Relaxed structures: V(110) on La2SiO5(−101) (X1 oxyorthosilicate structure)

The metal film is strained to fit the substrate, and the learned potential PET-MAD placed it. DFT then relaxed the substrate's upper half and the film's two nearest planes, with the rest of the film rigid.

The substrate's slab alone (16 La, 40 O and 8 Si atoms), relaxed in r2SCAN+rVV10:
64
Lattice="0 7.4629 0 -9.7047 0 0 0 0 31.0865" pbc="T T F"
O -1.15 0.617 5.5
O -4.599 3.894 5.761
O -7.136 2.738 5.928
O -2.465 5.598 6.047
O -7.154 6.543 6.165
La -8.573 0.905 6.425
La -2.511 2.685 6.361
Si -1.699 6.926 6.542
Si -5.698 3.066 6.633
La -4.842 6.151 6.825
La -8.412 4.7 6.858
O -0.263 2.878 7.126
O -4.922 1.775 7.206
O -0.341 6.518 7.402
O -2.771 0.322 7.454
O -6.142 4.211 7.765
O -2.663 3.203 8.635
O -8.469 0.986 8.927
O -6.057 7.144 8.937
O -3.936 5.603 9.116
O -8.627 4.664 9.195
La -3.975 1.091 9.443
La -0.358 2.798 9.576
Si -3.194 4.317 9.734
Si -7.126 0.577 9.789
La -0.274 6.537 9.946
La -6.351 4.889 10.086
O -1.666 0.945 10.34
O -6.379 1.868 10.385
O -4.241 3.455 10.637
O -1.83 4.703 10.556
O -7.688 6.955 10.897
O -4.089 0.476 11.825
O -7.572 3.997 12.092
O -0.278 2.757 12.171
O -5.435 5.586 12.337
O -0.44 6.51 12.378
La -5.459 2.565 12.633
La -1.827 0.919 12.777
Si -4.678 6.872 12.933
Si -8.62 3.138 12.997
La -1.748 4.66 13.149
La -7.837 6.366 13.277
O -3.185 2.792 13.524
O -7.882 1.849 13.611
O -5.749 0.316 13.773
O -3.345 6.458 13.808
O -9.149 4.252 14.097
O -5.667 3.244 14.95
O -1.767 0.939 15.321
O -9.047 7.122 15.27
O -6.887 5.681 15.511
O -1.838 4.576 15.602
La -6.971 1.304 15.895
La -3.399 2.756 15.861
Si -6.112 4.388 16.082
Si -0.411 0.525 16.181
La -3.242 6.553 16.301
La -9.305 4.769 16.373
O -4.661 0.915 16.554
O -9.342 1.847 16.677
O -4.676 4.715 16.789
O -7.208 3.557 16.953
O -0.965 6.842 17.226

The strained film alone (48 V atoms), relaxed in r2SCAN+rVV10:
48
Lattice="0 7.4629 0 -9.7047 0 0 0 0 31.0865" pbc="T T F"
V -7.303 2.361 19.367
V -4.877 2.361 19.367
V -2.45 2.361 19.367
V -0.024 2.361 19.367
V -8.112 4.848 19.367
V -5.685 4.848 19.367
V -3.259 4.848 19.367
V -0.833 4.848 19.367
V -8.92 7.336 19.367
V -6.494 7.336 19.367
V -4.068 7.336 19.367
V -1.642 7.336 19.367
V -8.113 1.115 21.434
V -5.686 1.115 21.434
V -3.26 1.115 21.434
V -0.834 1.115 21.434
V -8.921 3.603 21.434
V -6.495 3.603 21.434
V -4.069 3.603 21.434
V -1.643 3.603 21.434
V -7.304 6.09 21.434
V -4.878 6.09 21.434
V -2.452 6.09 21.434
V -0.025 6.09 21.434
V -7.305 2.357 23.577
V -4.879 2.357 23.577
V -2.453 2.357 23.577
V -0.026 2.357 23.577
V -8.114 4.845 23.577
V -5.688 4.845 23.577
V -3.261 4.845 23.577
V -0.835 4.845 23.577
V -8.922 7.332 23.577
V -6.496 7.332 23.577
V -4.07 7.332 23.577
V -1.644 7.332 23.577
V -8.114 1.113 25.681
V -5.688 1.113 25.681
V -3.261 1.113 25.681
V -0.835 1.113 25.681
V -8.923 3.601 25.681
V -6.496 3.601 25.681
V -4.07 3.601 25.681
V -1.644 3.601 25.681
V -7.305 6.089 25.681
V -4.879 6.089 25.681
V -2.453 6.089 25.681
V -0.027 6.089 25.681
